Relaxed structures: Pm-3m YMg(111) on Pnma YAlO3(110)

2 cells of YMg(111) on 1 of YAlO3(110), with [10-1] along [001]; the film is strained by −2.6% and −3.9% in the plane and +0.9% along its normal. The learned potential PET-MAD placed the film on the substrate, for up to three pairs of terminations. DFT then relaxed up to 6 Å on each side of the interface, with the rest of the substrate held and the rest of the film rigid, and the same atoms of each slab alone.

The interface (18 Al, 12 Mg, 54 O and 30 Y atoms), relaxed in r2SCAN+rVV10:
114
Lattice="5.168 0 0 0 9.0734 0 0 0 46.08" pbc="T T F"
O 2.146 6.541 6.824
Y 0.045 6.351 7.034
O 4.309 8.33 7.04
O 4.183 4.306 7.062
Al 2.788 7.779 7.917
Al 0.048 3.441 8.139
O 1.379 2.341 8.382
Y 0.005 0.426 8.706
Y 2.775 4.698 8.945
O 0.608 4.949 8.91
O 2.961 0.229 9.026
O 3.736 6.667 9.02
O 1.109 7.567 8.985
O 4.057 2.684 9.269
Al 2.515 1.803 9.947
Al 0.07 6.343 10.071
O 1.034 0.924 10.72
O 2.125 3.394 10.89
Y 2.522 8.016 10.896
O 4.142 5.136 11.086
O 1.532 6.013 11.165
O 4.735 7.771 11.206
Y 5.091 3.11 11.355
O 3.626 1.167 11.461
Al 2.582 4.793 12.119
Al 5.161 0.245 12.17
O 1.518 8.413 12.875
Y 0.061 6.433 13.026
O 0.429 1.8 13.16
O 3.65 3.608 13.247
O 1.066 4.398 13.252
O 3.013 6.207 13.34
Y 2.645 1.573 13.474
O 4.102 8.667 13.624
Al 0 3.227 14.326
Al 2.584 7.763 14.326
O 1.066 6.86 15.028
Y 2.523 4.88 15.178
O 2.155 0.247 15.312
O 4.102 2.055 15.4
O 1.518 2.846 15.405
O 4.739 4.654 15.492
Y 5.107 0.02 15.626
O 3.65 7.114 15.777
Al 2.584 1.674 16.479
Al 0 6.211 16.479
O 1.518 5.307 17.181
Y 0.061 3.328 17.331
O 0.429 7.768 17.465
O 3.65 0.502 17.552
O 1.066 1.293 17.557
O 3.013 3.101 17.645
Y 2.645 7.541 17.779
O 4.102 5.562 17.929
Al 0 0.121 18.631
Al 2.584 4.658 18.631
O 1.066 3.755 19.333
Y 2.523 1.775 19.483
O 2.155 6.215 19.617
O 4.102 8.023 19.705
O 1.518 8.814 19.71
O 4.739 1.548 19.797
Y 5.107 5.989 19.931
O 3.65 4.009 20.082
Al 0.009 3.106 20.779
Al 2.576 7.645 20.795
O 1.522 2.205 21.501
Y 0.048 0.238 21.653
O 0.439 4.675 21.767
O 3.646 6.458 21.875
O 1.044 7.285 21.885
O 2.991 9.072 21.919
Y 2.656 4.43 22.046
O 4.125 2.467 22.205
Al 5.163 6.088 22.945
Al 2.639 1.552 22.956
O 1.109 0.657 23.703
Y 2.495 7.845 23.841
O 2.217 3.124 23.889
O 1.552 5.752 23.991
O 4.159 4.811 24.067
O 3.76 0.854 24.241
Y 0.02 2.769 24.196
O 4.681 7.447 24.167
Al 2.522 4.576 24.974
Al 5.115 9.044 25.102
Y 0.108 6.058 25.949
O 1.353 8.049 25.918
O 1.138 4.03 26.08
O 3.094 5.69 26.306
Mg 2.839 7.591 27.178
Mg 0.194 2.765 27.346
Y 2.6 4.542 28.162
Y 0.317 8.907 28.174
Mg 2.787 1.493 29.273
Mg 0.125 5.974 29.462
Y 0.193 2.946 30.538
Y 2.727 7.562 30.497
Mg 2.743 4.526 31.555
Mg 0.159 9.023 31.598
Y 2.739 1.503 32.736
Y 0.155 6.04 32.736
Mg 0.155 3.015 33.844
Mg 2.739 7.552 33.844
Y 0.158 0.003 34.91
Y 2.741 4.54 34.91
Mg 2.745 1.524 36.066
Mg 0.161 6.061 36.066
Y 0.16 3.049 37.214
Y 2.744 7.585 37.214
Mg 0.165 0.036 38.197
Mg 2.749 4.573 38.197
Y 2.748 1.557 39.304
Y 0.164 6.094 39.304

The strained slab of Pm-3m YMg(111) alone (12 Mg and 12 Y atoms), relaxed in r2SCAN+rVV10:
24
Lattice="5.168 0 0 0 9.0734 0 0 0 25.6" pbc="T T F"
Mg 0.181 2.867 6.817
Mg 2.767 7.447 6.783
Y 2.765 4.439 7.923
Y 0.183 8.936 7.958
Mg 2.766 1.424 8.71
Mg 0.181 5.939 8.764
Y 0.182 2.913 9.967
Y 2.766 7.474 9.967
Mg 2.766 4.451 11.118
Mg 0.181 8.98 11.142
Y 2.766 1.431 12.18
Y 0.182 5.968 12.18
Mg 0.182 2.944 13.288
Mg 2.766 7.481 13.288
Y 2.768 4.468 14.354
Y 0.184 9.005 14.354
Mg 2.772 1.453 15.511
Mg 0.188 5.99 15.511
Y 0.187 2.978 16.658
Y 2.771 7.514 16.658
Mg 2.776 4.502 17.641
Mg 0.192 9.039 17.641
Y 2.774 1.486 18.748
Y 0.19 6.023 18.748

The interface (18 Al, 12 Mg, 54 O and 30 Y atoms), relaxed in r2SCAN+rVV10:
114
Lattice="5.168 0 0 0 9.0734 0 0 0 46.08" pbc="T T F"
O 2.383 8.734 6.73
Y 2.731 1.771 6.944
O 4.943 1.735 7.119
O 3.487 3.882 7.352
Al 5.025 3.294 8.135
Al 2.568 7.864 8.179
O 1.556 2.393 8.744
O 0.455 4.808 8.943
Y 0.11 0.488 8.95
O 3.579 6.697 9.026
O 1.068 7.543 9.081
O 3.066 0.243 9.2
Y 2.64 4.615 9.233
O 4.135 2.613 9.582
Al 5.162 6.291 10.005
Al 2.603 1.785 10.251
O 1.098 0.877 10.901
Y 2.532 7.928 11.074
O 2.157 3.34 11.172
O 4.089 5.165 11.193
O 1.492 5.938 11.226
O 4.741 7.755 11.298
Y 5.124 3.164 11.502
O 3.651 1.126 11.659
Al 5.166 0.235 12.318
Al 2.584 4.784 12.283
O 1.518 8.413 13.018
Y 0.061 6.433 13.168
O 0.429 1.8 13.302
O 3.65 3.608 13.39
O 1.066 4.398 13.395
O 3.013 6.207 13.483
Y 2.645 1.573 13.617
O 4.102 8.667 13.767
Al 0 3.227 14.469
Al 2.584 7.763 14.469
O 1.066 6.86 15.171
Y 2.523 4.88 15.321
O 2.155 0.247 15.455
O 4.102 2.055 15.542
O 1.518 2.846 15.547
O 4.739 4.654 15.635
Y 5.107 0.02 15.769
O 3.65 7.114 15.919
Al 2.584 1.674 16.621
Al 0 6.211 16.621
O 1.518 5.307 17.323
Y 0.061 3.328 17.473
O 0.429 7.768 17.607
O 3.65 0.502 17.695
O 1.066 1.293 17.7
O 3.013 3.101 17.788
Y 2.645 7.541 17.922
O 4.102 5.562 18.072
Al 0 0.121 18.774
Al 2.584 4.658 18.774
O 1.066 3.755 19.476
Y 2.523 1.775 19.626
O 2.155 6.215 19.76
O 4.102 8.023 19.847
O 4.739 1.548 19.94
O 1.518 8.814 19.852
Y 5.107 5.989 20.074
O 3.65 4.009 20.224
Al 5.165 3.116 20.924
Al 2.586 7.635 20.918
O 1.511 2.219 21.645
Y 0.057 0.183 21.768
O 0.422 4.655 21.923
O 3.662 6.484 21.992
O 1.081 7.261 21.996
O 3.012 0.006 22.056
Y 2.641 4.471 22.238
O 4.084 2.475 22.384
Al 2.595 1.549 23.019
Al 0.015 6.082 23.173
O 1.133 0.669 23.76
Y 2.543 7.704 23.893
O 4.071 4.894 24.089
O 1.608 5.663 24.056
O 2.152 3.043 24.229
O 4.741 7.58 24.165
Y 5.066 2.942 24.352
O 3.719 0.883 24.453
Al 0.087 9.032 25.058
Al 2.642 4.667 25.252
O 1.536 8.367 26.013
Y 2.577 1.484 26.22
O 0.251 1.413 26.282
O 3.722 3.501 26.33
Mg 2.604 7.193 27.203
Mg 0.149 3.06 27.474
Y 0.253 9.029 28.193
Y 2.846 4.361 28.318
Mg 0.278 5.969 29.418
Mg 2.837 1.416 29.572
Y 2.822 7.459 30.541
Y 0.248 2.958 30.653
Mg 0.232 8.991 31.633
Mg 2.812 4.463 31.705
Y 2.818 1.449 32.841
Y 0.234 5.985 32.841
Mg 0.234 2.961 33.949
Mg 2.818 7.498 33.949
Y 2.821 4.486 35.014
Y 0.237 9.022 35.014
Mg 2.824 1.47 36.171
Mg 0.24 6.007 36.171
Y 0.239 2.995 37.319
Y 2.823 7.531 37.319
Mg 2.828 4.519 38.301
Mg 0.244 9.056 38.301
Y 2.826 1.503 39.409
Y 0.243 6.04 39.409

The interface (18 Al, 12 Mg, 54 O and 30 Y atoms), relaxed in r2SCAN+rVV10:
114
Lattice="5.168 0 0 0 9.0734 0 0 0 48" pbc="T T F"
O 2.383 8.734 7.449
Y 2.731 1.771 7.663
O 4.943 1.735 7.838
O 3.487 3.882 8.072
Al 5.025 3.294 8.854
Al 2.568 7.864 8.899
O 1.556 2.393 9.463
Y 0.11 0.488 9.67
O 0.455 4.808 9.662
O 3.579 6.697 9.745
O 1.068 7.543 9.8
O 3.066 0.243 9.919
Y 2.64 4.615 9.952
O 4.135 2.613 10.302
Al 5.162 6.291 10.724
Al 2.603 1.785 10.97
O 1.098 0.877 11.62
Y 2.532 7.928 11.793
O 2.157 3.34 11.891
O 4.089 5.165 11.912
O 1.492 5.938 11.946
O 4.741 7.755 12.018
Y 5.124 3.164 12.221
O 3.651 1.126 12.378
Al 5.166 0.235 13.037
Al 2.584 4.784 13.002
O 1.518 8.413 13.737
Y 0.061 6.433 13.888
O 0.429 1.8 14.021
O 3.65 3.608 14.109
O 1.066 4.398 14.114
O 3.013 6.207 14.202
Y 2.645 1.573 14.336
O 4.102 8.667 14.486
Al 0 3.227 15.188
Al 2.584 7.763 15.188
O 1.066 6.86 15.89
Y 2.523 4.88 16.04
O 2.155 0.247 16.174
O 4.102 2.055 16.262
O 1.518 2.846 16.267
O 4.739 4.654 16.354
Y 5.107 0.02 16.488
O 3.65 7.114 16.639
Al 2.584 1.674 17.34
Al 0 6.211 17.34
O 1.518 5.307 18.042
Y 0.061 3.328 18.193
O 0.429 7.768 18.326
O 3.65 0.502 18.414
O 1.066 1.293 18.419
O 3.013 3.101 18.507
Y 2.645 7.541 18.641
O 4.102 5.562 18.791
Al 0 0.121 19.493
Al 2.584 4.658 19.493
O 1.066 3.755 20.195
Y 2.523 1.775 20.345
O 2.155 6.215 20.479
O 4.102 8.023 20.567
O 1.518 8.814 20.572
O 4.739 1.548 20.659
Y 5.107 5.989 20.793
O 3.65 4.009 20.944
Al 5.165 3.115 21.644
Al 2.587 7.637 21.639
O 1.501 2.21 22.349
Y 0.059 0.188 22.475
O 0.424 4.657 22.651
O 3.671 6.5 22.718
O 1.084 7.256 22.735
O 3.017 0.011 22.769
Y 2.64 4.479 22.951
O 4.065 2.463 23.088
Al 2.579 1.548 23.738
Al 0.025 6.088 23.924
O 1.116 0.657 24.45
Y 2.575 7.714 24.596
O 4.063 4.91 24.797
O 1.617 5.668 24.837
O 2.116 3.057 24.884
Y 5.053 2.915 25.04
O 4.747 7.561 24.977
O 3.698 0.85 25.208
Al 0.115 9.059 25.808
Al 2.658 4.58 25.938
O 1.658 8.336 26.63
O 0.339 1.53 26.9
O 3.712 3.398 26.853
Y 2.499 1.441 26.965
Y 1.95 7.133 28.355
Y 4.935 3.017 28.56
Mg 4.616 8.893 29.672
Mg 2.27 4.317 29.858
Y 2.19 1.299 30.884
Y 4.787 5.976 30.925
Mg 4.773 2.909 31.935
Mg 2.209 7.424 31.917
Y 2.188 4.412 33.082
Y 4.774 8.964 33.068
Mg 2.185 1.403 34.169
Mg 4.769 5.94 34.169
Y 4.769 2.916 35.278
Y 2.185 7.452 35.278
Mg 2.189 4.439 36.321
Mg 4.773 8.976 36.321
Y 2.188 1.425 37.506
Y 4.772 5.962 37.506
Mg 4.775 2.944 38.704
Mg 2.191 7.481 38.704
Y 2.191 4.467 39.543
Y 4.775 9.004 39.543
Mg 2.191 1.46 40.602
Mg 4.774 5.997 40.602

The strained slab of Pm-3m YMg(111) alone (12 Mg and 12 Y atoms), relaxed in r2SCAN+rVV10:
24
Lattice="5.168 0 0 0 9.0734 0 0 0 25.6" pbc="T T F"
Y 4.832 2.949 6.832
Y 2.248 7.415 6.83
Mg 4.832 8.993 7.922
Mg 2.248 4.444 7.961
Y 2.248 1.427 8.969
Y 4.832 5.967 8.972
Mg 4.831 2.95 10.101
Mg 2.248 7.484 10.1
Y 2.247 4.484 11.241
Y 4.831 9.023 11.229
Mg 2.247 1.473 12.323
Mg 4.831 6.009 12.323
Y 4.831 2.985 13.432
Y 2.247 7.522 13.432
Mg 2.251 4.509 14.475
Mg 4.835 9.045 14.475
Y 2.251 1.494 15.66
Y 4.835 6.031 15.66
Mg 4.837 3.013 16.858
Mg 2.253 7.55 16.858
Y 4.837 0 17.697
Y 2.253 4.536 17.697
Mg 2.252 1.529 18.756
Mg 4.837 6.066 18.756
